Relaxed structures: I-42d SiO2(110) on R-3m CaCN2(01-12)

3 cells of SiO2(110) on 4 of CaCN2(01-12), with [001] along [2-1-10]; the film is strained by +3.8% and +0.5% in the plane and −0.9% along its normal. The learned potential PET-MAD placed the film on the substrate, for up to three pairs of terminations. DFT then relaxed up to 6 Å on each side of the interface, with the rest of the substrate held and the rest of the film rigid, and the same atoms of each slab alone.

The strained slab of I-42d SiO2(110) alone (66 O and 33 Si atoms), relaxed in r2SCAN+rVV10:
99
Lattice="-7.3338 0 0 -3.6669 -10.7578 0 0 0 33.6" pbc="T T F"
O -3.885 -2.659 8.066
O -7.321 -6.321 9.239
O -3.154 -5.098 9.227
Si -3.006 -3.492 9.217
Si -6.29 -7.429 9.306
O -1.423 -3.199 9.284
O -6.367 -2.098 9.279
Si -4.767 -1.885 9.251
O -6.568 -9.005 9.368
O -4.698 -7.244 9.387
O -4.527 -0.292 9.366
Si -3.852 -6.139 10.244
Si -7.585 -2.604 10.231
Si -7.533 -9.92 10.31
O -3.915 -2.729 10.398
O -8.592 -8.937 10.994
O -4.872 -5.283 11.116
O -0.976 -1.432 11.078
O -2.866 -6.927 11.232
O -6.924 -3.59 11.315
O -6.671 -10.592 11.479
Si -9.489 -8.121 12.055
Si -5.891 -4.545 12.092
Si -2.086 -0.97 12.159
O -3.188 -9.207 12.665
O -6.761 -5.732 12.723
O -2.997 -2.136 12.779
O -5.054 -3.774 13.246
O -8.633 -7.459 13.264
O -1.299 -0.302 13.392
Si -4.067 -9.833 13.874
Si -7.734 -6.247 13.874
Si -4.067 -2.661 13.874
O -4.975 -8.6 14.386
O -8.642 -5.014 14.386
O -4.975 -1.428 14.386
O -10.471 -10.389 15.073
O -6.804 -6.803 15.073
O -3.137 -3.217 15.073
Si -5.9 -8.04 15.585
Si -2.233 -4.455 15.585
Si -5.9 -0.869 15.585
O -6.81 -9.273 16.096
O -3.143 -5.687 16.096
O -6.81 -2.101 16.096
O -4.973 -7.483 16.785
O -8.64 -3.897 16.785
O -4.973 -0.311 16.785
Si -7.734 -9.833 17.297
Si -4.067 -6.247 17.297
Si -7.734 -2.661 17.297
O -8.642 -8.6 17.808
O -4.975 -5.014 17.808
O -1.308 -1.428 17.808
O -6.804 -10.389 18.496
O -3.138 -6.803 18.496
O -6.804 -3.217 18.496
Si -9.567 -8.04 19.008
Si -5.9 -4.455 19.008
Si -2.233 -0.869 19.008
O -10.477 -9.273 19.519
O -6.81 -5.687 19.519
O -3.143 -2.101 19.519
O -8.64 -7.483 20.208
O -4.973 -3.897 20.208
O -1.306 -0.311 20.208
Si -4.067 -9.833 20.72
Si -7.734 -6.247 20.72
Si -4.067 -2.661 20.72
O -4.975 -8.6 21.231
O -8.642 -5.014 21.231
O -4.975 -1.428 21.231
O -10.466 -10.381 21.922
O -6.799 -6.795 21.922
O -3.133 -3.209 21.922
Si -5.878 -8.019 22.438
Si -2.212 -4.433 22.438
Si -5.878 -0.847 22.438
O -6.781 -9.224 23.012
O -3.114 -5.638 23.012
O -6.781 -2.052 23.012
O -4.921 -7.458 23.605
O -8.588 -3.872 23.605
O -4.921 -0.286 23.605
Si -7.678 -9.847 24.193
Si -4.011 -6.261 24.193
Si -7.678 -2.675 24.193
O -8.586 -8.659 24.806
O -4.919 -5.073 24.806
O -1.252 -1.488 24.806
O -6.746 -10.515 25.334
O -3.079 -6.929 25.334
O -6.746 -3.343 25.334
Si -9.964 -8.446 25.605
Si -6.297 -4.86 25.605
Si -2.63 -1.274 25.605
O -3.388 -9.522 26.348
O -7.055 -5.936 26.348
O -3.388 -2.35 26.348
